Relaxed structures from a DFT study of interstitial B in a stack of amorphous Al2O3 between Mo(110) electrodes with 6.2 more O per nm²

They can include metastable forms and reference structures, such as a clean host or a free molecule. Learned potentials proposed many of the starting structures, and made any amorphous part.

A periodic cell (Al66BMo80O113), relaxed in r2SCAN:
260
Lattice="10.3305 0 0 -0.961 10.8722 0 -0.2995 -0.2662 28.168" pbc="T T T"
Mo 1.607 2.499 0.004
Mo 9.368 3.014 0.012
Mo 8.802 5.861 0.017
Mo 3.416 9.982 0.036
Mo 6.888 1.154 0.098
Mo 4.245 1.717 0.086
Mo 1.068 5.317 0.1
Mo 0.825 10.65 0.068
Mo 3.57 7.279 0.165
Mo -0.449 9.617 2.106
Mo 7.265 10.222 2.107
Mo 5.575 0.013 2.222
Mo 2.938 0.772 2.193
Mo 0.293 1.453 2.231
Mo 7.94 2.084 2.187
Mo 5.313 2.791 2.234
Mo 2.681 3.493 2.159
Mo 0.002 4.138 2.242
Mo 7.689 4.851 2.165
Mo 5.066 5.5 2.235
Mo 2.428 6.199 2.209
Mo -0.225 6.929 2.207
Mo 7.456 7.57 2.15
Mo 4.832 8.22 2.174
Mo 2.152 8.928 2.252
Mo 9.403 0.438 4.374
Mo 6.784 1.119 4.435
Mo 4.12 1.79 4.433
Mo 1.484 2.461 4.438
Mo 9.144 3.186 4.436
Mo 6.526 3.81 4.443
Mo 3.883 4.508 4.447
Mo 1.23 5.205 4.435
Mo 8.908 5.873 4.45
Mo 6.289 6.543 4.4
Mo 3.64 7.231 4.447
Mo 0.995 7.914 4.406
Mo 8.675 8.592 4.402
Mo 6.046 9.276 4.394
Mo 3.405 9.943 4.424
Mo 0.748 10.612 4.432
Mo 0.279 1.474 6.625
Mo 2.679 3.474 6.633
Mo 7.47 7.632 6.619
Mo 4.835 8.208 6.621
Mo -0.457 9.64 6.594
Mo 7.274 10.327 6.569
Mo 5.556 0.094 6.667
Mo 2.928 0.747 6.69
Mo 7.97 2.132 6.677
Mo 5.353 2.788 6.683
Mo 0.027 4.153 6.678
Mo 7.688 4.89 6.694
Mo 5.075 5.522 6.667
Mo 2.443 6.176 6.668
Mo -0.22 6.885 6.687
Mo 2.194 8.886 6.693
Mo 6.191 9.495 8.612
Mo 8.861 5.954 8.749
Mo 9.514 0.515 8.833
Mo 4.108 1.712 8.847
Mo 0.921 8.013 8.793
Mo 3.529 9.78 8.841
Mo 0.808 10.556 8.842
Mo 1.492 2.398 8.89
Mo 9.173 3.259 8.875
Mo 6.591 3.706 8.895
Mo 3.903 4.37 8.869
Mo 1.298 5.117 8.852
Mo 6.104 6.614 8.856
Mo 8.713 8.641 8.902
Mo 3.558 7.144 9.025
Mo 6.725 1.238 9.19
O -0.323 5 10.133
O 7.742 7.103 10.136
O 7.589 9.994 10.145
O 4.912 0.409 10.239
O 2.542 1.14 10.181
O 1.685 6.691 10.206
B 4.994 8.546 10.154
O -0.115 2.098 10.276
O 2.277 3.868 10.274
O 4.603 5.699 10.329
O 6.518 4.022 10.968
O 7.303 1.236 11.371
Al 0.289 6.446 11.445
O 5.499 8.766 11.413
Al 3.659 0.342 11.623
Al 2.666 3.212 11.843
Al 5.313 4.987 11.861
Al 7.641 7.1 11.908
Al 7.171 10.537 11.856
Al -0.121 2.001 12.066
Al 7.283 2.867 12.058
O 3.949 2.029 12.159
O 9.008 6.098 12.244
O 0.508 8.101 12.164
O 9.837 0.29 12.254
O 1.235 10.397 12.296
O 8.081 8.757 12.43
O 6.034 6.492 12.523
Al -0.401 9.668 12.522
O 8.96 3.203 12.552
O 3.682 4.497 12.685
O 0.964 5.349 12.692
O 3.584 9.98 12.739
O 3.17 7.234 12.804
Al 4.832 7.848 12.768
Al 2.087 8.813 12.836
O 1.363 2.612 12.894
O 6.078 3.692 13.313
Al 9.563 4.763 13.374
Al 2.516 5.697 13.441
O 6.576 10.436 13.612
Al 4.643 2.597 13.677
Al 4.762 10.418 14.096
Al 7.793 9.262 14.152
O 5.617 1.321 14.312
O -0.79 9.568 14.342
O 8.162 5.271 14.45
O 5.072 8.538 14.354
O 1.768 8.602 14.557
Al 1.708 3.118 14.769
O 0.062 3.975 14.801
O 3.358 2.409 14.888
Al 6.764 4.255 14.916
O 2.244 5.004 15.06
O 7.438 7.889 15.149
O 7.977 2.976 15.453
O -0.16 6.891 15.456
Al 0.206 8.663 15.509
Al 8.432 6.513 15.619
O 3.711 10.456 15.626
O 5.893 5.786 15.675
Al 5.654 7.658 15.843
Al 2.868 8.987 15.887
Al 4.693 1.434 15.988
O 5.548 3.323 16.117
Al 0.823 5.526 16.14
O 0.95 2.245 16.24
Al 9.597 3.104 16.26
O 3.891 7.668 16.415
O 1.408 9.238 16.838
Al 7.111 2.583 16.944
O 9.257 9.087 17.03
O 6.174 1.082 17.121
O 6.359 9.067 17.078
O -0.437 4.657 17.156
Al 5.58 4.895 17.24
O 8.124 6.604 17.349
O 3.485 1.352 17.491
O 1.721 6.34 17.476
O 8.772 2.084 17.614
Al 1.75 1.679 17.684
Al 7.837 8.31 17.701
O 7.122 4.182 17.827
Al 3.563 6.65 17.81
Al 5.711 10.467 17.943
O 3.883 4.787 17.95
O 5.452 6.616 18.092
Al 0.252 9.539 18.056
Al 8.685 5.198 18.504
O 1.158 0.302 18.64
O 4.197 9.888 18.621
Al 4.176 0.472 18.862
O 1.685 2.958 18.943
Al 1.128 6.787 19.096
O 7.574 0.303 19.328
Al 8.492 1.919 19.345
Al 2.971 4.134 19.272
O 2.965 7.555 19.294
O -0.52 6.321 19.513
O 7.6 8.171 19.497
O 0.34 8.508 19.461
Al 6.286 6.838 19.621
O 9.262 3.757 19.72
O 7.458 5.617 19.911
O 2.174 10.332 19.911
O 5.113 1.343 19.993
O 2.056 5.456 20.058
Al 0.45 3.041 20.209
Al 3.391 9.083 20.171
O -0.335 1.412 20.345
O 7.17 2.702 20.321
Al 9.189 7.836 20.39
Al 1.503 -0.123 20.478
O 3.802 3.494 20.681
O 4.939 6.62 20.747
Al 6.484 0.391 20.812
Al 7.743 4.273 20.954
Al 3.167 6.538 20.977
Al 5.452 2.787 21.061
O 4.761 9.641 21.175
O -0.829 9.815 21.297
O 2.622 8.088 21.689
O 2.009 0.829 21.831
O 1.107 3.538 21.81
Al 9.507 0.479 21.852
O 6.111 4.37 21.876
O 6.929 10.567 21.946
O 6.026 1.514 22.236
Al 2.891 3.797 22.229
O 9.077 7.524 22.185
O 8.872 4.703 22.292
O 3.456 5.484 22.425
Al 5.326 5.906 22.424
O 8.924 2.11 22.461
Al 5.884 9.191 22.466
O 6.271 7.483 22.676
Al -0.357 3.461 22.839
Al -0.985 9.151 23.124
Al 3.012 0.89 23.222
Al 7.381 1.936 23.229
O 3.676 2.586 23.242
Al 8.922 6.136 23.287
Al 2.22 8.545 23.338
O -0.12 0.124 23.493
O 2.848 10.178 23.66
O 0.52 8.576 23.862
O 5.359 9.227 24.174
O 7.107 3.314 24.297
O 0.039 5.793 24.275
O 5.157 5.899 24.32
O 7.929 8.989 24.318
O 0.155 3.023 24.421
O 7.614 6.143 24.444
O 7.392 0.856 24.613
O 2.518 7.311 24.594
Al 6.607 7.694 24.552
Al 0.489 1.259 24.749
O 2.217 1.309 24.77
O 2.565 4.339 24.856
Al 4.14 10.279 24.943
Al 3.498 5.875 25.029
Al 6.46 4.809 25.051
Al 3.541 2.686 25.164
Al 0.692 7.281 25.196
Al 7.535 10.506 25.236
O 4.85 1.145 25.29
Al 0.826 4.474 25.35
Al 6.305 2.156 25.476
O 5.134 3.581 25.731
O 9.915 0.424 25.998
O 1.189 6.005 26.446
O 6.582 7.772 26.44
O -0.388 8.106 26.432
O 4.121 9.456 26.489
O 4.055 5.92 26.748
O 0.324 3.537 26.85
O 7.015 5.029 26.803
O 7.3 2.351 26.929
O 2.955 2.69 26.944
O 6.749 10.444 26.896
Mo 8.363 7.977 27.866
Mo 5.864 6.404 27.958
Mo 5.661 8.965 27.963
Mo 9.356 0.315 28.065
Mo 0.673 7.583 28.141
Mo 6.189 3.585 28.15
Mo 3.765 4.295 28.163

A periodic cell (Al66BMo80O113), relaxed in r2SCAN:
260
Lattice="10.3305 0 0 -0.961 10.8722 0 -0.2995 -0.2662 28.168" pbc="T T T"
Mo 1.632 2.507 0.005
Mo 9.396 3.013 0.013
Mo 8.826 5.859 0.013
Mo 3.451 9.982 0.033
Mo 6.914 1.151 0.095
Mo 4.275 1.717 0.089
Mo 1.091 5.327 0.09
Mo 0.852 10.659 0.076
Mo 3.599 7.293 0.166
Mo 2.707 3.497 2.141
Mo 7.481 7.577 2.142
Mo -0.423 9.616 2.108
Mo 7.297 10.227 2.11
Mo 5.61 0.011 2.219
Mo 2.968 0.775 2.187
Mo 0.325 1.454 2.232
Mo 7.97 2.083 2.184
Mo 5.343 2.794 2.234
Mo 0.028 4.139 2.242
Mo 7.721 4.857 2.161
Mo 5.094 5.503 2.223
Mo 2.458 6.198 2.197
Mo -0.193 6.935 2.204
Mo 4.863 8.223 2.171
Mo 2.181 8.934 2.248
Mo 9.429 0.44 4.375
Mo 6.824 1.113 4.431
Mo 4.147 1.794 4.425
Mo 1.517 2.463 4.434
Mo 9.191 3.188 4.419
Mo 6.565 3.813 4.426
Mo 3.908 4.526 4.439
Mo 1.272 5.198 4.426
Mo 8.937 5.884 4.442
Mo 6.322 6.556 4.392
Mo 3.668 7.244 4.44
Mo 1.029 7.908 4.394
Mo 8.694 8.605 4.407
Mo 6.076 9.273 4.422
Mo 3.437 9.95 4.426
Mo 0.777 10.612 4.419
Mo 0.317 1.458 6.616
Mo 5.362 2.821 6.641
Mo 5.106 5.53 6.631
Mo 7.493 7.627 6.641
Mo -0.441 9.634 6.574
Mo 5.593 0.084 6.663
Mo 2.964 0.776 6.695
Mo 8.016 2.141 6.658
Mo 2.727 3.465 6.661
Mo 0.068 4.155 6.672
Mo 7.731 4.893 6.66
Mo 2.479 6.197 6.677
Mo -0.186 6.883 6.661
Mo 4.888 8.23 6.653
Mo 2.205 8.908 6.658
Mo 7.275 10.29 6.671
Mo 6.814 1.244 8.727
Mo 8.892 5.959 8.746
Mo 9.627 0.517 8.85
Mo 3.925 4.331 8.831
Mo 1.311 5.118 8.846
Mo 6.187 6.533 8.794
Mo 0.931 8.024 8.779
Mo 3.532 9.808 8.781
Mo 0.823 10.579 8.817
Mo 4.183 1.681 8.943
Mo 1.528 2.403 8.924
Mo 9.218 3.281 8.86
Mo 6.595 3.768 8.876
Mo 3.596 7.221 8.898
Mo 8.755 8.637 8.876
Mo 6.059 9.409 8.915
O 7.758 7.148 10.126
O 2.544 1.087 10.243
O -0.296 5.022 10.151
O 4.59 5.868 10.197
O 1.695 6.721 10.183
O 7.79 9.994 10.156
O -0.097 2.112 10.297
O 2.308 3.892 10.271
O 4.786 0.198 10.578
B 6.163 -0.098 10.715
O 6.391 4.078 10.974
Al 0.281 6.459 11.417
O 5.612 9.521 11.422
O 7.025 1.038 11.458
Al 5.223 5.201 11.746
Al 3.477 0.389 11.787
Al 2.649 3.312 11.869
Al 7.648 7.139 11.892
Al 7.208 10.432 11.946
Al 7.148 2.839 11.987
Al -0.146 2.017 12.073
O 3.885 2.078 12.216
O 8.983 6.101 12.234
O 0.458 8.127 12.166
O 9.815 0.31 12.306
O 5.926 6.786 12.305
O 8.852 3.156 12.493
O 8.053 8.777 12.504
O 1.175 10.412 12.518
O 3.684 4.621 12.633
Al 4.729 8.241 12.589
Al -0.452 9.671 12.607
O 0.958 5.376 12.676
O 3.159 7.314 12.735
O 3.554 9.882 12.842
O 1.336 2.652 12.883
Al 2.017 8.78 12.912
O 6.069 3.647 13.332
Al 9.513 4.74 13.338
Al 2.508 5.782 13.425
Al 4.635 2.611 13.718
O 6.632 10.494 13.785
Al 4.797 10.413 14.214
O 5.553 1.295 14.343
O 5.103 8.551 14.309
Al 7.773 9.258 14.27
O 8.125 5.25 14.422
O -0.809 9.546 14.413
O 1.735 8.501 14.621
Al 1.68 3.139 14.757
O 0.02 3.949 14.761
O 3.329 2.442 14.903
Al 6.751 4.209 14.906
O 2.209 5.026 15.028
O 7.425 7.838 15.186
O 7.961 2.953 15.461
O -0.2 6.862 15.474
Al 8.406 6.45 15.637
Al 0.173 8.624 15.576
O 5.878 5.749 15.664
O 3.686 10.429 15.682
Al 5.632 7.617 15.775
Al 2.841 8.957 15.929
Al 4.663 1.432 16.021
O 5.53 3.294 16.125
Al 0.81 5.524 16.138
O 0.936 2.25 16.233
Al 9.582 3.082 16.247
O 3.893 7.635 16.394
O 1.389 9.222 16.88
Al 7.101 2.556 16.954
O 6.157 1.064 17.131
O -0.453 4.637 17.135
O 9.244 9.05 17.063
O 6.34 9.057 17.071
Al 5.566 4.87 17.238
O 8.102 6.563 17.363
O 3.46 1.348 17.503
O 1.715 6.33 17.468
O 8.766 2.062 17.615
Al 1.723 1.674 17.682
Al 7.803 8.274 17.694
O 7.106 4.154 17.834
Al 3.563 6.632 17.808
O 3.865 4.764 17.938
Al 5.69 10.446 17.951
O 5.44 6.582 18.098
Al 0.232 9.521 18.102
Al 8.669 5.159 18.502
O 1.132 0.299 18.641
O 4.169 9.876 18.625
Al 4.148 0.458 18.873
O 1.667 2.951 18.944
Al 1.123 6.764 19.092
O 7.563 0.286 19.328
Al 8.489 1.899 19.349
Al 2.963 4.118 19.27
O 2.959 7.543 19.288
O -0.519 6.258 19.499
O 7.588 8.138 19.495
O 0.314 8.451 19.474
Al 6.275 6.809 19.624
O 9.243 3.726 19.715
O 7.455 5.597 19.92
O 2.132 10.317 19.911
O 5.093 1.327 20
O 2.053 5.444 20.053
Al 0.442 3.043 20.216
Al 3.366 9.074 20.177
O 7.157 2.675 20.327
O -0.325 1.404 20.359
Al 9.171 7.748 20.368
Al 1.478 -0.062 20.498
O 3.79 3.483 20.68
O 4.932 6.602 20.748
Al 6.474 0.384 20.813
Al 7.728 4.248 20.963
Al 3.161 6.528 20.975
Al 5.433 2.771 21.071
O 4.751 9.631 21.168
O -0.813 9.85 21.322
O 2.62 8.081 21.684
O 2.037 0.879 21.834
O 1.094 3.548 21.813
Al 9.492 0.48 21.868
O 6.1 4.352 21.876
O 6.921 10.561 21.943
O 6.011 1.497 22.243
Al 2.882 3.792 22.233
O 9.083 7.516 22.167
O 8.863 4.701 22.289
O 3.446 5.478 22.423
Al 5.32 5.893 22.428
O 8.906 2.114 22.458
Al 5.88 9.177 22.453
O 6.274 7.471 22.667
Al -0.368 3.461 22.844
Al -0.974 9.154 23.104
Al 3.039 0.902 23.226
Al 7.366 1.93 23.233
O 3.694 2.601 23.244
Al 8.922 6.136 23.283
Al 2.224 8.548 23.333
O -0.131 0.138 23.509
O 2.857 10.179 23.652
O 0.523 8.576 23.852
O 5.363 9.216 24.16
O 7.098 3.311 24.297
O 0.04 5.792 24.267
O 5.154 5.882 24.312
O 7.942 8.988 24.304
O 0.157 3.024 24.421
O 7.614 6.144 24.439
Al 6.619 7.702 24.547
O 7.401 0.851 24.617
O 2.522 7.313 24.586
Al 0.506 1.266 24.755
O 2.232 1.317 24.767
O 2.573 4.338 24.855
Al 4.158 10.282 24.933
Al 3.499 5.878 25.028
Al 6.462 4.81 25.054
Al 3.553 2.69 25.165
Al 0.697 7.281 25.189
Al 7.57 10.514 25.225
O 4.861 1.15 25.271
Al 0.835 4.476 25.346
Al 6.314 2.156 25.489
O 5.14 3.584 25.752
O 9.943 0.425 26.006
O 1.204 6.004 26.435
O 6.597 7.775 26.433
O -0.378 8.099 26.427
O 4.145 9.464 26.478
O 4.07 5.935 26.739
O 0.347 3.54 26.846
O 7.037 5.029 26.798
O 7.324 2.353 26.93
O 2.975 2.685 26.944
O 6.781 10.444 26.89
Mo 8.381 7.978 27.863
Mo 5.89 6.408 27.951
Mo 5.687 8.976 27.957
Mo 9.382 0.307 28.067
Mo 3.812 4.298 28.133
Mo 0.694 7.591 28.137
Mo 6.219 3.59 28.16

A periodic cell (Al66BMo80O113), relaxed in r2SCAN:
260
Lattice="10.3305 0 0 -0.961 10.8722 0 -0.2995 -0.2662 28.168" pbc="T T T"
Mo 1.626 2.486 0.002
Mo 9.39 2.995 0.017
Mo 8.82 5.839 0.017
Mo 3.443 9.964 0.037
Mo 6.904 1.137 0.097
Mo 4.266 1.7 0.084
Mo 1.08 5.308 0.096
Mo 0.842 10.641 0.074
Mo 3.594 7.271 0.164
Mo 2.697 3.467 2.146
Mo 7.472 7.551 2.145
Mo -0.435 9.595 2.108
Mo 7.284 10.203 2.111
Mo 5.596 -0.012 2.221
Mo 2.955 0.751 2.188
Mo 0.311 1.429 2.237
Mo 7.958 2.056 2.188
Mo 5.333 2.767 2.239
Mo 0.02 4.109 2.247
Mo 7.714 4.826 2.164
Mo 5.086 5.473 2.229
Mo 2.449 6.166 2.198
Mo -0.206 6.91 2.208
Mo 4.852 8.199 2.173
Mo 2.168 8.908 2.245
Mo 9.416 0.42 4.382
Mo 6.813 1.087 4.446
Mo 4.143 1.765 4.433
Mo 1.51 2.438 4.441
Mo 9.177 3.16 4.43
Mo 6.559 3.773 4.441
Mo 3.903 4.488 4.445
Mo 1.261 5.17 4.427
Mo 8.929 5.848 4.442
Mo 6.316 6.516 4.386
Mo 3.659 7.211 4.434
Mo 1.015 7.879 4.387
Mo 8.683 8.579 4.407
Mo 6.065 9.247 4.413
Mo 3.426 9.926 4.42
Mo 0.764 10.591 4.418
Mo 0.305 1.436 6.631
Mo 5.102 5.489 6.631
Mo 7.493 7.591 6.615
Mo 4.868 8.173 6.609
Mo 2.177 8.873 6.632
Mo -0.456 9.607 6.57
Mo 5.586 0.045 6.669
Mo 2.951 0.742 6.694
Mo 7.995 2.091 6.71
Mo 5.364 2.764 6.674
Mo 2.727 3.437 6.669
Mo 0.058 4.122 6.678
Mo 7.721 4.855 6.668
Mo 2.465 6.16 6.667
Mo -0.202 6.858 6.666
Mo 7.259 10.276 6.673
Mo 3.469 9.704 8.718
Mo 8.876 5.941 8.75
Mo 6.178 6.503 8.781
Mo 0.924 7.992 8.761
Mo 6.098 9.338 8.786
Mo 0.815 10.57 8.83
Mo 9.654 0.493 8.87
Mo 6.846 1.233 8.937
Mo 4.224 1.623 8.943
Mo 1.56 2.388 8.928
Mo 9.246 3.292 8.869
Mo 6.615 3.736 8.896
Mo 3.935 4.301 8.852
Mo 1.32 5.105 8.854
Mo 3.572 7.139 8.892
Mo 8.748 8.645 8.892
O -0.293 5.014 10.149
O 7.738 7.145 10.119
O 7.683 10.001 10.136
O 2.583 1.079 10.226
O 4.618 5.84 10.219
O 1.703 6.707 10.182
O -0.076 2.117 10.294
O 2.318 3.874 10.275
O 4.76 0.042 10.547
B 4.899 10.042 10.466
O 6.488 4.135 10.964
O 7.305 1.296 11.374
Al 0.291 6.484 11.42
O 5.539 9.41 11.551
Al 3.51 0.382 11.812
Al 5.273 5.166 11.783
Al 2.665 3.305 11.879
Al 7.654 7.167 11.894
Al 7.115 10.581 11.895
Al 7.268 2.939 12.015
Al -0.143 2.041 12.083
O 3.921 2.081 12.196
O 9.001 6.142 12.23
O 0.469 8.148 12.155
O 9.804 0.333 12.284
O 5.953 6.746 12.363
O 8.95 3.266 12.541
O 8.046 8.81 12.474
O 1.15 10.434 12.466
O 3.692 4.62 12.638
Al -0.479 9.693 12.572
O 0.973 5.415 12.689
Al 4.77 8.152 12.684
O 3.166 7.337 12.755
O 1.353 2.672 12.904
Al 2.009 8.822 12.917
O 3.502 9.967 12.9
O 6.081 3.733 13.317
Al 9.557 4.815 13.369
Al 2.527 5.797 13.433
Al 4.663 2.65 13.699
O 6.603 10.539 13.745
Al 7.763 9.308 14.217
Al 4.781 10.462 14.198
O 5.584 1.353 14.351
O 8.143 5.312 14.432
O 5.09 8.592 14.356
O -0.815 9.579 14.39
O 1.735 8.541 14.622
Al 1.704 3.181 14.769
O 0.059 4.04 14.812
O 3.353 2.48 14.892
Al 6.764 4.276 14.913
O 2.246 5.068 15.041
O 7.424 7.909 15.184
O 7.979 3.014 15.465
O -0.197 6.907 15.48
Al 8.402 6.523 15.639
Al 0.17 8.673 15.562
O 5.894 5.807 15.68
O 3.692 10.484 15.688
Al 5.642 7.678 15.827
Al 2.847 9.007 15.923
Al 4.676 1.482 16.018
O 5.545 3.349 16.123
Al 0.809 5.555 16.134
O 0.947 2.289 16.236
Al 9.595 3.136 16.269
O 3.889 7.688 16.416
O 1.389 9.277 16.867
Al 7.111 2.607 16.953
O 6.165 1.115 17.138
O 6.34 9.092 17.092
O 9.242 9.101 17.062
O -0.443 4.681 17.169
Al 5.575 4.916 17.246
O 8.106 6.617 17.37
O 3.47 1.394 17.507
O 1.713 6.364 17.473
O 8.771 2.104 17.621
Al 1.732 1.709 17.685
Al 7.813 8.325 17.714
O 7.114 4.199 17.842
Al 3.557 6.668 17.813
O 3.872 4.802 17.949
Al 5.69 10.491 17.953
O 5.442 6.628 18.105
Al 0.236 9.562 18.089
Al 8.675 5.211 18.515
O 1.142 0.334 18.645
O 4.173 9.914 18.629
Al 4.152 0.494 18.874
O 1.671 2.982 18.949
Al 1.119 6.799 19.097
O 7.566 0.318 19.335
Al 2.966 4.151 19.276
O 2.957 7.573 19.297
Al 8.487 1.933 19.353
O -0.524 6.317 19.522
O 7.589 8.181 19.512
O 0.325 8.504 19.47
Al 6.277 6.848 19.633
O 9.248 3.763 19.73
O 7.451 5.631 19.928
O 2.144 10.352 19.919
O 5.097 1.354 20.007
O 2.05 5.473 20.06
Al 0.443 3.065 20.218
Al 3.369 9.103 20.177
O 7.159 2.709 20.33
O -0.33 1.426 20.359
Al 9.181 7.825 20.391
Al 1.48 -0.063 20.492
O 3.793 3.51 20.686
Al 6.473 0.402 20.818
O 4.929 6.626 20.754
Al 7.731 4.28 20.965
Al 3.158 6.554 20.982
Al 5.439 2.796 21.073
O 4.751 9.649 21.174
O -0.827 9.843 21.311
O 2.614 8.103 21.693
O 2.009 0.871 21.845
O 1.098 3.561 21.818
Al 9.494 0.49 21.864
O 6.102 4.376 21.886
O 6.92 10.576 21.95
O 6.016 1.519 22.245
Al 2.884 3.81 22.238
O 9.082 7.535 22.187
O 8.864 4.713 22.299
O 3.446 5.498 22.433
Al 5.32 5.914 22.428
O 8.913 2.12 22.466
Al 5.879 9.192 22.46
O 6.276 7.486 22.671
Al -0.366 3.471 22.845
Al -0.981 9.161 23.124
Al 3.023 0.906 23.227
Al 7.372 1.937 23.236
O 3.684 2.603 23.245
Al 8.923 6.147 23.29
Al 2.219 8.558 23.344
O -0.134 0.137 23.507
O 2.851 10.19 23.66
O 0.52 8.588 23.87
O 5.356 9.222 24.166
O 7.105 3.315 24.305
O 0.04 5.8 24.278
O 5.159 5.903 24.319
O 7.934 8.992 24.32
O 0.152 3.031 24.423
O 7.614 6.149 24.445
O 7.389 0.854 24.618
O 2.519 7.319 24.597
Al 6.609 7.701 24.551
Al 0.495 1.271 24.754
O 2.222 1.321 24.77
O 2.568 4.343 24.856
Al 4.151 10.287 24.94
Al 3.499 5.881 25.025
Al 6.462 4.814 25.053
Al 3.546 2.692 25.165
Al 0.697 7.285 25.2
Al 7.554 10.516 25.231
O 4.852 1.152 25.29
Al 0.83 4.477 25.351
Al 6.307 2.16 25.487
O 5.133 3.587 25.738
O 9.927 0.433 26.004
O 1.199 6.002 26.447
O 6.591 7.764 26.441
O -0.378 8.101 26.442
O 4.14 9.461 26.483
O 4.065 5.92 26.74
O 0.344 3.527 26.848
O 7.033 5.017 26.801
O 7.312 2.339 26.934
O 2.97 2.68 26.946
O 6.771 10.433 26.894
Mo 8.379 7.963 27.871
Mo 5.883 6.393 27.955
Mo 5.679 8.961 27.961
Mo 9.375 0.293 28.069
Mo 3.808 4.282 28.137
Mo 0.69 7.569 28.147
Mo 6.212 3.576 28.163
